Relaxed structures from a DFT study of the etch step HF(g) → F (on 1 Hf) + H (on 1 O) (HF splitting its H-F bond, starting over Hf and O) on bare amorphous HfO2

They can include metastable forms and reference structures, such as a clean host or a free molecule. Learned potentials proposed many of the starting structures, and made any amorphous part.

A slab (FH7Hf28O59), relaxed in r2SCAN+rVV10 with the first 49 atoms held:
95
Lattice="11.0452 0 0 -0.3012 10.8186 0 0 0 27.5" pbc="T T F"
H 3.936 6.808 6
O 4.147 7.473 6.655
H 0.503 1.544 7.021
H 2.618 3.776 7.005
O 1.034 0.885 7.479
O 1.971 3.436 7.627
H 6.892 8.544 7.691
O 1.544 9.102 7.869
O 9.528 8.735 8.066
Hf 3.057 7.979 8.209
H 4.377 10.627 8.22
O 2.018 6.307 8.3
O 4.565 9.685 8.312
O 6.901 8.257 8.61
Hf -0.088 9.996 8.559
O 10.165 4.413 8.75
Hf 2.333 1.742 8.914
O 4.261 1.958 8.916
Hf 1.026 4.792 8.981
H 6.879 6.044 8.958
O 9.872 0.572 9.287
O 6.962 5.309 9.578
O 7.571 2.533 9.751
Hf 8.725 8.243 9.782
O 1.72 0.124 9.932
Hf 5.617 9.168 10.042
O 1.548 3.061 10.13
Hf 8.717 4.309 10.109
O 3.958 7.954 10.117
Hf 5.618 2.347 10.356
O 9.403 6.454 10.389
O 10.53 9.066 10.431
O 5.564 0.263 10.567
Hf 8.797 1.012 10.78
O 7.66 9.826 10.836
O 0.983 5.385 10.872
O 5.046 4.194 10.951
O 6.887 7.56 10.973
O 9.74 2.813 11.215
Hf 6.206 5.764 11.69
O 1.466 8.172 11.661
Hf 0.733 10.249 11.7
Hf -0.152 6.857 11.828
Hf 0.517 3.438 11.92
O 7.726 4.499 11.956
O 4.279 2.079 12.061
O 6.846 1.814 12.203
Hf 3.387 7.977 12.179
O 5.192 9.052 12.168
O 9.96 0.183 12.291
O 4.144 6.129 12.332
O 1.002 1.502 12.384
O 2.831 10.185 12.491
Hf 5.102 0.282 12.633
O 10.28 5.047 12.588
Hf 3.965 3.961 12.711
O 9.43 8.084 12.843
Hf 7.371 8.717 12.761
O 1.99 4.189 13.179
O 6.749 6.899 13.445
O 5.711 4.418 13.619
O 6.652 10.439 13.588
Hf 7.396 3.098 13.651
O 0.488 9.917 13.776
O 0.483 6.805 13.888
Hf 10.753 1.045 14.033
O -0.086 3.133 14.179
O 3.047 8.12 14.264
O 8.751 1.671 14.405
O 4.429 0.305 14.517
O 3.744 2.946 14.52
Hf 10.293 5.104 14.568
O 8.318 4.728 14.744
Hf 10.235 8.594 14.773
O 7.951 8.682 14.916
Hf 2.331 10.178 14.915
O 1.537 1.282 15.128
Hf 1.89 3.342 15.052
O 6.261 2.45 15.19
Hf 7.484 6.548 15.281
Hf 1.942 6.794 15.284
Hf 7.644 10.787 15.271
O 9.684 10.457 15.445
O 3.284 5.236 15.544
O 9.599 6.786 15.651
Hf 5.006 4.125 15.77
O 0.811 4.973 15.833
O 0.984 8.448 15.921
Hf 4.919 1.025 16.348
O 6.101 5.712 16.289
O 6.647 0.114 16.699
O 3.103 10.579 16.677
H 8.998 7.096 17.006
O 4.454 2.806 17.129
F 8.12 7.233 17.438

A slab (FH7Hf28O59), relaxed in r2SCAN+rVV10 with the first 49 atoms held:
95
Lattice="11.0452 0 0 -0.3012 10.8186 0 0 0 27.5" pbc="T T F"
H 3.936 6.808 6
O 4.147 7.473 6.655
H 0.503 1.544 7.021
H 2.618 3.776 7.005
O 1.034 0.885 7.479
O 1.971 3.436 7.627
H 6.892 8.544 7.691
O 1.544 9.102 7.869
O 9.528 8.735 8.066
Hf 3.057 7.979 8.209
H 4.377 10.627 8.22
O 2.018 6.307 8.3
O 4.565 9.685 8.312
O 6.901 8.257 8.61
Hf -0.088 9.996 8.559
O 10.165 4.413 8.75
Hf 2.333 1.742 8.914
O 4.261 1.958 8.916
Hf 1.026 4.792 8.981
H 6.879 6.044 8.958
O 9.872 0.572 9.287
O 6.962 5.309 9.578
O 7.571 2.533 9.751
Hf 8.725 8.243 9.782
O 1.72 0.124 9.932
Hf 5.617 9.168 10.042
O 1.548 3.061 10.13
Hf 8.717 4.309 10.109
O 3.958 7.954 10.117
Hf 5.618 2.347 10.356
O 9.403 6.454 10.389
O 10.53 9.066 10.431
O 5.564 0.263 10.567
Hf 8.797 1.012 10.78
O 7.66 9.826 10.836
O 0.983 5.385 10.872
O 5.046 4.194 10.951
O 6.887 7.56 10.973
O 9.74 2.813 11.215
Hf 6.206 5.764 11.69
O 1.466 8.172 11.661
Hf 0.733 10.249 11.7
Hf -0.152 6.857 11.828
Hf 0.517 3.438 11.92
O 7.726 4.499 11.956
O 4.279 2.079 12.061
O 6.846 1.814 12.203
Hf 3.387 7.977 12.179
O 5.192 9.052 12.168
O 9.959 0.182 12.29
O 4.137 6.129 12.33
O 1 1.498 12.381
O 2.831 10.19 12.49
Hf 5.103 0.281 12.63
O 10.298 5.048 12.616
Hf 3.98 3.962 12.719
Hf 7.378 8.731 12.753
O 9.433 8.085 12.857
O 2.009 4.172 13.183
O 6.736 6.914 13.416
Hf 7.403 3.095 13.645
O 5.721 4.439 13.626
O 6.658 10.444 13.587
O 0.489 9.913 13.782
O 0.506 6.782 13.91
Hf 10.756 1.037 14.033
O -0.052 3.124 14.184
O 3.07 8.146 14.265
O 8.758 1.669 14.396
O 4.439 0.319 14.511
O 3.782 2.951 14.539
O 8.308 4.74 14.623
Hf 10.287 5.076 14.611
Hf 10.237 8.571 14.807
O 7.931 8.679 14.94
Hf 2.342 10.187 14.913
Hf 1.927 3.312 15.042
O 1.557 1.278 15.121
O 6.278 2.484 15.203
Hf 7.533 6.542 15.203
Hf 1.98 6.816 15.276
Hf 7.645 10.795 15.274
O 9.681 10.45 15.448
O 3.361 5.3 15.51
O 9.552 6.771 15.61
Hf 5.056 4.183 15.784
O 0.892 4.966 15.897
O 1.003 8.452 15.929
Hf 4.92 1.074 16.333
O 6.23 5.729 16.347
O 6.637 0.142 16.691
O 3.109 10.619 16.673
F 9.922 4.076 16.808
H 10.836 4.436 16.827
O 4.457 2.862 17.122

A slab (FH7Hf28O59), relaxed in r2SCAN+rVV10 with the first 49 atoms held:
95
Lattice="11.0452 0 0 -0.3012 10.8186 0 0 0 27.5" pbc="T T F"
H 3.936 6.808 6
O 4.147 7.473 6.655
H 0.503 1.544 7.021
H 2.618 3.776 7.005
O 1.034 0.885 7.479
O 1.971 3.436 7.627
H 6.892 8.544 7.691
O 1.544 9.102 7.869
O 9.528 8.735 8.066
Hf 3.057 7.979 8.209
H 4.377 10.627 8.22
O 2.018 6.307 8.3
O 4.565 9.685 8.312
O 6.901 8.257 8.61
Hf -0.088 9.996 8.559
O 10.165 4.413 8.75
Hf 2.333 1.742 8.914
O 4.261 1.958 8.916
Hf 1.026 4.792 8.981
H 6.879 6.044 8.958
O 9.872 0.572 9.287
O 6.962 5.309 9.578
O 7.571 2.533 9.751
Hf 8.725 8.243 9.782
O 1.72 0.124 9.932
Hf 5.617 9.168 10.042
O 1.548 3.061 10.13
Hf 8.717 4.309 10.109
O 3.958 7.954 10.117
Hf 5.618 2.347 10.356
O 9.403 6.454 10.389
O 10.53 9.066 10.431
O 5.564 0.263 10.567
Hf 8.797 1.012 10.78
O 7.66 9.826 10.836
O 0.983 5.385 10.872
O 5.046 4.194 10.951
O 6.887 7.56 10.973
O 9.74 2.813 11.215
Hf 6.206 5.764 11.69
O 1.466 8.172 11.661
Hf 0.733 10.249 11.7
Hf -0.152 6.857 11.828
Hf 0.517 3.438 11.92
O 7.726 4.499 11.956
O 4.279 2.079 12.061
O 6.846 1.814 12.203
Hf 3.387 7.977 12.179
O 5.192 9.052 12.168
O 9.923 0.157 12.292
O 4.135 6.117 12.346
O 0.961 1.484 12.362
O 2.83 10.203 12.489
Hf 5.113 0.271 12.613
O 10.304 5.041 12.591
Hf 7.386 8.719 12.742
Hf 3.954 3.943 12.754
O 9.415 8.068 12.852
O 2.009 4.121 13.19
O 6.758 6.897 13.414
O 6.66 10.425 13.587
Hf 7.415 3.094 13.665
O 5.715 4.455 13.675
O 0.478 9.877 13.748
O 0.506 6.84 13.875
Hf 10.72 1.014 14.006
O 10.934 3.095 14.24
O 3.073 8.174 14.236
O 8.715 1.633 14.405
O 4.45 0.346 14.486
Hf 10.374 5.111 14.565
O 3.755 3.027 14.715
O 8.382 4.694 14.675
Hf 10.269 8.564 14.794
O 7.949 8.658 14.939
Hf 2.336 10.174 14.891
O 1.513 1.162 15.04
Hf 1.836 3.179 15.2
Hf 7.613 6.538 15.182
O 6.285 2.546 15.255
Hf 2.008 6.819 15.288
Hf 7.649 10.746 15.269
O 9.685 10.435 15.443
O 3.563 5.575 15.649
O 9.603 6.764 15.619
O 0.948 5.033 15.742
Hf 5.109 4.342 15.76
O 1.046 8.487 15.914
Hf 4.941 1.105 16.267
O 6.359 5.758 16.393
O 6.59 0.117 16.646
O 3.126 10.709 16.65
F 2.131 3.003 17.133
O 4.71 2.96 17.325
H 3.803 3.055 17.679

A slab (FH7Hf28O59), relaxed in r2SCAN+rVV10 with the first 49 atoms held:
95
Lattice="11.0452 0 0 -0.3012 10.8186 0 0 0 27.5" pbc="T T F"
H 3.936 6.808 6
O 4.147 7.473 6.655
H 0.503 1.544 7.021
H 2.618 3.776 7.005
O 1.034 0.885 7.479
O 1.971 3.436 7.627
H 6.892 8.544 7.691
O 1.544 9.102 7.869
O 9.528 8.735 8.066
Hf 3.057 7.979 8.209
H 4.377 10.627 8.22
O 2.018 6.307 8.3
O 4.565 9.685 8.312
O 6.901 8.257 8.61
Hf -0.088 9.996 8.559
O 10.165 4.413 8.75
Hf 2.333 1.742 8.914
O 4.261 1.958 8.916
Hf 1.026 4.792 8.981
H 6.879 6.044 8.958
O 9.872 0.572 9.287
O 6.962 5.309 9.578
O 7.571 2.533 9.751
Hf 8.725 8.243 9.782
O 1.72 0.124 9.932
Hf 5.617 9.168 10.042
O 1.548 3.061 10.13
Hf 8.717 4.309 10.109
O 3.958 7.954 10.117
Hf 5.618 2.347 10.356
O 9.403 6.454 10.389
O 10.53 9.066 10.431
O 5.564 0.263 10.567
Hf 8.797 1.012 10.78
O 7.66 9.826 10.836
O 0.983 5.385 10.872
O 5.046 4.194 10.951
O 6.887 7.56 10.973
O 9.74 2.813 11.215
Hf 6.206 5.764 11.69
O 1.466 8.172 11.661
Hf 0.733 10.249 11.7
Hf -0.152 6.857 11.828
Hf 0.517 3.438 11.92
O 7.726 4.499 11.956
O 4.279 2.079 12.061
O 6.846 1.814 12.203
Hf 3.387 7.977 12.179
O 5.192 9.052 12.168
O 9.951 0.181 12.285
O 4.16 6.137 12.332
O 0.995 1.49 12.374
O 2.828 10.197 12.512
Hf 5.133 0.301 12.625
O 10.323 5.068 12.624
Hf 7.348 8.722 12.745
Hf 4 3.962 12.75
O 9.391 8.083 12.809
O 2.023 4.127 13.147
O 6.738 6.89 13.418
Hf 7.447 3.1 13.637
O 5.764 4.411 13.635
O 6.671 10.453 13.567
O 0.466 9.892 13.758
Hf 10.749 1.033 14.025
O 0.45 6.886 13.995
O -0.066 3.13 14.172
O 3.006 8.144 14.279
O 8.763 1.665 14.4
O 4.486 0.275 14.504
O 3.795 2.859 14.532
Hf 10.377 5.16 14.612
O 8.389 4.703 14.689
Hf 10.136 8.553 14.727
Hf 2.355 10.181 14.812
O 7.921 8.666 14.905
Hf 1.924 3.275 15.008
O 1.534 1.255 15.097
O 6.32 2.454 15.203
Hf 7.527 6.486 15.203
O 3.444 5.214 15.253
Hf 7.628 10.8 15.266
Hf 2.143 6.703 15.444
O 9.653 10.44 15.433
O 9.524 6.789 15.662
Hf 5.097 4.096 15.766
O 0.935 4.93 15.825
O 0.928 8.641 15.954
Hf 4.891 1.017 16.337
O 6.238 5.662 16.347
O 3.066 10.59 16.625
O 6.621 0.105 16.692
H 0.996 8.806 16.903
O 4.452 2.817 17.114
F 2.559 7.075 17.268
